Relaxed crystal structures

FeTeSe (Pmn21), relaxed in r2SCAN:
{"group": "Pmn2_1", "cell": {"a": 3.744, "b": 5.011, "c": 6.017}, "sites": [["Fe", "2a", 0, 0.7623, 0], ["Se", "2a", 0, 0.9674, 0.3646], ["Te", "2a", 0, 0.531, 0.6319]]}

FeTe2 (Pnnm), no spin, relaxed in r2SCAN:
{"group": "Pnnm", "cell": {"a": 5.246, "b": 6.245, "c": 3.88}, "sites": [["Fe", "2a", 0, 0, 0], ["Te", "4g", 0.2242, 0.363, 0]]}

Mg2TeSe (P-6m2), relaxed in r2SCAN:
{"group": "P-6m2", "cell": {"a": 4.029, "c": 6.672}, "sites": [["Mg", "2g", 0, 0, 0.2379], ["Se", "1c", "1/3", "2/3", 0], ["Te", "1f", "2/3", "1/3", 0.5]]}

Ca2TeSe (R-3m), relaxed in r2SCAN:
{"group": "R-3m", "cell": {"a": 4.349, "c": 21.389}, "sites": [["Ca", "6c", 0, 0, 0.2554], ["Se", "3a", 0, 0, 0], ["Te", "3b", 0, 0, 0.5]]}

Ca4TeSeS2 (R-3m), relaxed in r2SCAN:
{"group": "R-3m", "cell": {"a": 4.182, "c": 41.218}, "sites": [["Ca", "6c", 0, 0, 0.125], ["Ca", "6c", 0, 0, 0.3807], ["S", "6c", 0, 0, 0.2472], ["Te", "3a", 0, 0, 0], ["Se", "3b", 0, 0, 0.5]]}

Pt2TeSe3 (P3m1), relaxed in r2SCAN:
{"group": "P3m1", "cell": {"a": 3.795, "c": 11.716}, "sites": [["Pt", "1a", 0, 0, 0], ["Pt", "1a", 0, 0, 0.4746], ["Se", "1b", "1/3", "2/3", 0.113], ["Se", "1c", "2/3", "1/3", 0.3661], ["Se", "1b", "1/3", "2/3", 0.5832], ["Te", "1c", "2/3", "1/3", 0.8762]]}

Ca2TeSe (P63/mmc), relaxed in r2SCAN:
{"group": "P6_3/mmc", "cell": {"a": 4.33, "c": 14.437}, "sites": [["Ca", "4f", "1/3", "2/3", 0.1155], ["Se", "2a", 0, 0, 0], ["Te", "2d", "1/3", "2/3", 0.75]]}

LiYTeSe (R3m), relaxed in r2SCAN:
{"group": "R3m", "cell": {"a": 4.204, "c": 20.385}, "sites": [["Se", "3a", 0, 0, 0], ["Y", "3a", 0, 0, 0.2577], ["Te", "3a", 0, 0, 0.499], ["Li", "3a", 0, 0, 0.7477]]}

LiLuTeSe (R3m), relaxed in r2SCAN:
{"group": "R3m", "cell": {"a": 4.125, "c": 20.324}, "sites": [["Se", "3a", 0, 0, 0], ["Lu", "3a", 0, 0, 0.2585], ["Te", "3a", 0, 0, 0.5019], ["Li", "3a", 0, 0, 0.7472]]}
